Relaxed surfaces of LaAg35 (P-6m2)

Miller indices refer to the conventional cell with roughly a = 8.8 Å, c = 9.6 Å. A slab's termination, or an adsorbate's site, needn't be the most stable one. Unless it was free, the lattice is the bulk crystal's, which may come from another functional.

A (0001) slab (70 Ag and 2 La atoms), relaxed in r2SCAN with the first 36 atoms held:
72
Lattice="8.7755 0 0 -4.3878 7.5998 0 0 0 32.5017" pbc="T T F"
Ag 0 1.755 12.536
Ag -2.868 6.722 12.536
Ag 2.868 6.722 12.536
Ag -1.463 4.222 12.638
Ag 1.463 4.222 12.638
Ag 0 6.755 12.638
Ag 2.913 1.682 12.669
Ag 5.863 1.682 12.669
Ag 4.388 4.237 12.669
La 0 0 15.057
Ag 4.388 2.533 15.057
Ag -1.489 2.606 15.057
Ag 1.489 2.606 15.057
Ag -2.875 5.007 15.057
Ag 2.875 5.007 15.057
Ag 0 5.067 15.057
Ag -1.386 7.586 15.057
Ag 1.386 7.586 15.057
Ag 2.913 1.682 17.445
Ag 5.863 1.682 17.445
Ag 4.388 4.237 17.445
Ag -1.463 4.222 17.476
Ag 1.463 4.222 17.476
Ag 0 6.755 17.476
Ag 0 1.755 17.578
Ag -2.868 6.722 17.578
Ag 2.868 6.722 17.578
Ag 1.481 0.855 19.869
Ag 4.388 0.859 19.869
Ag 7.295 0.855 19.869
Ag 0 3.424 19.869
Ag 2.938 3.37 19.869
Ag 5.838 3.37 19.869
Ag -1.422 5.888 19.869
Ag 1.422 5.888 19.869
Ag 4.388 5.89 19.869
Ag 0 1.684 7.901
Ag 2.931 1.692 7.916
Ag 5.844 1.692 7.916
Ag -1.474 4.216 7.889
Ag 1.474 4.216 7.889
Ag 4.388 4.215 7.916
Ag -2.929 6.758 7.901
Ag 0 6.768 7.889
Ag 2.929 6.758 7.901
Ag 1.471 0.85 10.245
Ag 7.304 0.85 10.245
Ag 0 3.401 10.22
Ag -1.442 5.899 10.22
Ag 1.442 5.899 10.22
Ag 4.388 5.901 10.245
Ag 4.388 0.846 10.291
Ag 2.927 3.377 10.291
Ag 5.849 3.377 10.291
Ag 2.925 1.689 22.23
Ag 5.851 1.689 22.23
Ag -1.456 4.226 22.204
Ag 1.456 4.226 22.204
Ag 4.388 4.223 22.23
Ag 0 6.748 22.204
Ag 0 1.66 22.268
Ag -2.95 6.77 22.268
Ag 2.95 6.77 22.268
Ag 2.98 0.006 24.572
Ag 5.796 0.006 24.572
Ag 4.388 2.533 24.624
Ag 1.495 2.577 24.572
Ag 7.28 2.577 24.572
Ag 2.903 5.016 24.572
Ag 5.872 5.016 24.572
Ag 0 5.067 24.595
La 0 0 25.33

A (0001) slab (70 Ag and 2 La atoms), relaxed in r2SCAN with the first 36 atoms held:
72
Lattice="8.7755 0 0 -4.3878 7.5998 0 0 0 32.5981" pbc="T T F"
La 0 0 12.632
Ag 4.388 2.533 12.632
Ag -1.489 2.606 12.632
Ag 1.489 2.606 12.632
Ag -2.875 5.007 12.632
Ag 2.875 5.007 12.632
Ag 0 5.067 12.632
Ag -1.386 7.586 12.632
Ag 1.386 7.586 12.632
Ag 2.913 1.682 15.02
Ag 5.863 1.682 15.02
Ag 4.388 4.237 15.02
Ag -1.463 4.222 15.051
Ag 1.463 4.222 15.051
Ag 0 6.755 15.051
Ag 0 1.755 15.154
Ag -2.868 6.722 15.154
Ag 2.868 6.722 15.154
Ag 1.481 0.855 17.445
Ag 4.388 0.859 17.445
Ag 7.295 0.855 17.445
Ag 0 3.424 17.445
Ag 2.938 3.37 17.445
Ag 5.838 3.37 17.445
Ag -1.422 5.888 17.445
Ag 1.422 5.888 17.445
Ag 4.388 5.89 17.445
Ag 0 1.755 19.736
Ag -2.868 6.722 19.736
Ag 2.868 6.722 19.736
Ag -1.463 4.222 19.838
Ag 1.463 4.222 19.838
Ag 0 6.755 19.838
Ag 2.913 1.682 19.869
Ag 5.863 1.682 19.869
Ag 4.388 4.237 19.869
Ag 1.474 0.851 7.821
Ag 7.302 0.851 7.821
Ag 0 3.389 7.807
Ag -1.453 5.905 7.807
Ag 1.453 5.905 7.807
Ag 4.388 5.898 7.821
Ag 4.388 0.846 7.934
Ag 2.927 3.377 7.934
Ag 5.849 3.377 7.934
Ag 0 1.745 10.104
Ag -2.876 6.727 10.104
Ag 2.876 6.727 10.104
Ag -1.45 4.229 10.224
Ag 1.45 4.229 10.224
Ag 0 6.741 10.224
Ag 2.899 1.674 10.276
Ag 5.876 1.674 10.276
Ag 4.388 4.252 10.276
Ag -1.477 2.598 22.184
Ag 1.477 2.598 22.184
Ag -2.876 5.022 22.184
Ag 2.876 5.022 22.184
Ag 0 5.067 22.213
Ag -1.399 7.579 22.184
Ag 1.399 7.579 22.184
Ag 4.388 2.533 22.252
La 0 0 22.588
Ag 2.851 1.646 24.526
Ag 5.925 1.646 24.526
Ag 4.388 4.308 24.526
Ag -1.457 4.225 24.583
Ag 1.457 4.225 24.583
Ag 0 6.749 24.583
Ag 0 1.746 25.093
Ag -2.876 6.727 25.093
Ag 2.876 6.727 25.093

A (10-10) slab (70 Ag and 2 La atoms), relaxed in r2SCAN with the first 27 atoms held:
72
Lattice="8.7755 0 0 0 9.6246 0 0 0 29.9847" pbc="T T F"
Ag 1.45 4.812 12.05
Ag 7.326 4.812 12.05
Ag 2.899 0 12.814
Ag 5.877 0 12.814
Ag 0 0 12.887
Ag 1.475 2.388 13.738
Ag 7.3 2.388 13.738
Ag 4.388 2.521 13.665
Ag 4.388 7.103 13.665
Ag 1.475 7.237 13.738
Ag 7.3 7.237 13.738
Ag 0 4.812 14.561
Ag 2.907 4.812 14.565
Ag 5.869 4.812 14.565
Ag 1.386 0 15.433
La 4.388 0 15.42
Ag 7.389 0 15.433
Ag 0 2.419 16.264
Ag 2.868 2.521 16.297
Ag 5.908 2.521 16.297
Ag 2.868 7.103 16.297
Ag 5.908 7.103 16.297
Ag 0 7.206 16.264
Ag 1.422 4.812 17.132
Ag 4.388 4.812 17.13
Ag 7.353 4.812 17.132
Ag 0 0 17.953
La 0 0 7.39
Ag 2.986 0 8.022
Ag 5.789 0 8.022
Ag 1.476 2.434 8.743
Ag 4.388 2.411 8.714
Ag 7.3 2.434 8.743
Ag 1.476 7.191 8.743
Ag 4.388 7.213 8.714
Ag 7.3 7.191 8.743
Ag 0 4.812 9.468
Ag 2.94 4.812 9.492
Ag 5.835 4.812 9.492
Ag 1.412 0 10.366
Ag 7.364 0 10.366
Ag 4.388 0 10.46
Ag 0 2.428 11.223
Ag 2.92 2.422 11.208
Ag 5.855 2.422 11.208
Ag 0 7.197 11.223
Ag 2.92 7.203 11.208
Ag 5.855 7.203 11.208
Ag 4.388 4.812 11.972
Ag 2.844 0 18.084
Ag 5.932 0 18.084
Ag 4.388 2.345 18.74
Ag 4.388 7.279 18.74
Ag 1.444 2.386 18.796
Ag 7.332 2.386 18.796
Ag 1.444 7.238 18.796
Ag 7.332 7.238 18.796
Ag 2.929 4.812 19.541
Ag 5.847 4.812 19.541
Ag 0 4.812 19.563
Ag 1.442 0 20.609
Ag 4.388 0 20.556
Ag 7.334 0 20.609
Ag 2.931 2.413 21.244
Ag 5.845 2.413 21.244
Ag 2.931 7.212 21.244
Ag 5.845 7.212 21.244
Ag 0 2.427 21.268
Ag 0 7.198 21.268
Ag 4.388 4.812 21.94
Ag 1.475 4.812 21.956
Ag 7.3 4.812 21.956

A (20-21) slab (105 Ag and 3 La atoms), relaxed in r2SCAN with the first 38 atoms held:
108
Lattice="8.7755 0 0 4.3878 20.6952 0 0 0 25.7477" pbc="T T F"
Ag 4.388 18.835 10.859
Ag 4.388 10.892 11.354
Ag 7.256 10.975 11.423
Ag 10.295 10.975 11.423
Ag 1.45 2.923 11.848
Ag 4.388 2.943 11.798
Ag 7.326 2.923 11.848
Ag 2.925 5.462 11.934
Ag 5.85 5.462 11.934
Ag 8.776 5.496 11.932
Ag 4.388 8.022 12.037
Ag 7.263 8 12.092
Ag 10.288 8 12.092
Ag 1.475 0.047 12.528
Ag 7.3 0.047 12.528
Ag 4.388 0.199 12.509
Ag 2.965 12.8 13.04
Ag 5.81 12.8 13.04
Ag 8.776 12.8 13.038
Ag 7.256 15.237 13.105
Ag 10.295 15.237 13.105
Ag 4.388 15.344 13.112
Ag 5.774 17.899 13.228
La 8.776 17.904 13.215
Ag 11.777 17.899 13.228
Ag 8.776 9.938 13.686
Ag 2.925 9.962 13.711
Ag 5.85 9.962 13.711
Ag 2.907 1.999 14.187
Ag 5.869 1.999 14.187
Ag 8.776 2.001 14.183
Ag 4.388 4.461 14.191
Ag 1.475 4.558 14.309
Ag 7.3 4.558 14.309
Ag 2.899 7.118 14.326
Ag 5.877 7.118 14.326
Ag 8.776 7.092 14.393
Ag 4.388 19.844 14.889
Ag 4.388 1.945 8.023
Ag 1.441 1.959 8.04
Ag 7.335 1.959 8.04
Ag 8.776 14.827 8.278
Ag 7.293 17.284 8.391
Ag 10.259 17.284 8.391
Ag 5.862 14.751 8.464
Ag 11.69 14.751 8.464
Ag 4.388 17.254 8.466
Ag 5.827 19.8 8.47
Ag 8.776 19.793 8.463
Ag 11.724 19.8 8.47
La 8.776 9.127 9.137
Ag 2.882 11.818 9.096
Ag 5.893 11.818 9.096
Ag 8.776 12.138 9.056
Ag 2.935 3.911 9.492
Ag 5.841 3.911 9.492
Ag 8.776 3.939 9.505
Ag 4.388 6.429 9.612
Ag 1.494 6.398 9.655
Ag 7.282 6.398 9.655
Ag 2.977 8.955 9.759
Ag 5.799 8.955 9.759
Ag 2.918 0.992 10.194
Ag 5.858 0.992 10.194
Ag 8.776 0.977 10.235
Ag 4.388 13.752 10.684
Ag 7.286 13.793 10.708
Ag 10.265 13.793 10.708
Ag 8.776 16.265 10.655
Ag 7.277 18.905 10.739
Ag 10.274 18.905 10.739
Ag 5.883 16.356 10.822
Ag 11.668 16.356 10.822
Ag 7.24 19.969 14.946
Ag 10.311 19.969 14.946
Ag 7.318 11.838 15.303
Ag 10.233 11.838 15.303
Ag 4.388 11.908 15.319
Ag 8.776 14.421 15.401
Ag 5.837 14.38 15.454
Ag 11.714 14.38 15.454
Ag 4.388 16.94 15.589
Ag 7.206 16.88 15.63
Ag 10.345 16.88 15.63
Ag 4.388 9.098 15.985
Ag 7.292 8.903 16.12
Ag 10.259 8.903 16.12
Ag 4.388 1.089 16.543
Ag 1.43 1.068 16.586
Ag 7.345 1.068 16.586
Ag 2.918 3.563 16.59
Ag 5.857 3.563 16.59
Ag 8.776 3.561 16.63
Ag 1.399 6.06 16.651
Ag 7.376 6.06 16.651
Ag 8.776 18.806 17.005
La 4.388 6.352 17.183
Ag 5.833 18.849 17.161
Ag 11.718 18.849 17.161
Ag 8.776 10.94 17.529
Ag 2.917 10.955 17.562
Ag 5.859 10.955 17.562
Ag 7.316 13.448 17.737
Ag 10.235 13.448 17.737
Ag 4.388 13.436 17.782
Ag 8.776 15.944 17.801
Ag 5.833 15.934 17.89
Ag 11.719 15.934 17.89

A (10-11) slab (70 Ag and 2 La atoms), relaxed in r2SCAN with the first 26 atoms held:
72
Lattice="8.7755 0 0 4.3878 12.2634 0 0 0 26.7407" pbc="T T F"
Ag 3.001 7.545 11.807
Ag 5.774 7.545 11.807
La 8.776 7.554 11.796
Ag 5.863 10.47 11.956
Ag 11.688 10.47 11.956
Ag 8.776 10.62 11.981
Ag 1.45 1.156 12.134
Ag 4.388 1.189 12.091
Ag 7.326 1.156 12.134
Ag 2.925 3.562 12.948
Ag 5.85 3.562 12.948
Ag 8.776 3.596 12.956
Ag 7.263 5.947 13.831
Ag 10.288 5.947 13.831
Ag 4.388 5.984 13.785
Ag 4.388 8.929 13.958
Ag 7.256 8.989 14.048
Ag 10.295 8.989 14.048
Ag 4.388 11.863 14.104
Ag 7.295 11.86 14.108
Ag 10.256 11.86 14.108
Ag 4.388 1.953 14.821
Ag 1.475 2.012 14.962
Ag 7.3 2.012 14.962
Ag 2.899 4.459 15.716
Ag 5.877 4.459 15.716
Ag 5.819 10.863 7.903
Ag 8.778 10.859 7.902
Ag 11.728 10.865 7.903
Ag 1.458 1.417 8.091
Ag 4.389 1.409 8.064
Ag 7.315 1.417 8.091
Ag 4.387 4.312 8.306
Ag 7.31 4.274 8.265
Ag 10.24 4.276 8.264
Ag 8.775 6.719 8.797
Ag 2.899 6.686 9.07
Ag 5.878 6.685 9.074
Ag 7.281 9.136 9.579
Ag 10.267 9.134 9.578
Ag 4.388 9.104 9.726
Ag 7.304 12.049 9.996
Ag 10.245 12.049 9.998
Ag 4.388 12.053 10.035
Ag 2.944 2.681 10.16
Ag 5.833 2.682 10.159
Ag 8.774 2.704 10.176
Ag 7.267 5.023 10.975
Ag 10.29 5.022 10.977
Ag 4.388 5.117 11.025
Ag 8.776 4.445 15.716
Ag 2.924 7.41 15.921
Ag 5.852 7.412 15.918
Ag 8.773 7.369 15.9
Ag 5.819 10.347 16.078
Ag 8.773 10.337 16.051
Ag 11.73 10.346 16.078
Ag 2.908 0.488 16.926
Ag 5.868 0.488 16.925
Ag 8.773 0.491 16.993
Ag 1.393 2.883 17.638
Ag 7.372 2.886 17.642
Ag 7.286 5.761 17.823
Ag 10.264 5.765 17.821
Ag 4.393 5.949 17.788
Ag 7.322 8.695 18.008
Ag 10.222 8.694 18.007
Ag 4.391 8.778 18.029
La 4.382 2.905 18.26
Ag 8.774 11.131 18.719
Ag 5.877 11.091 18.759
Ag 11.674 11.09 18.759
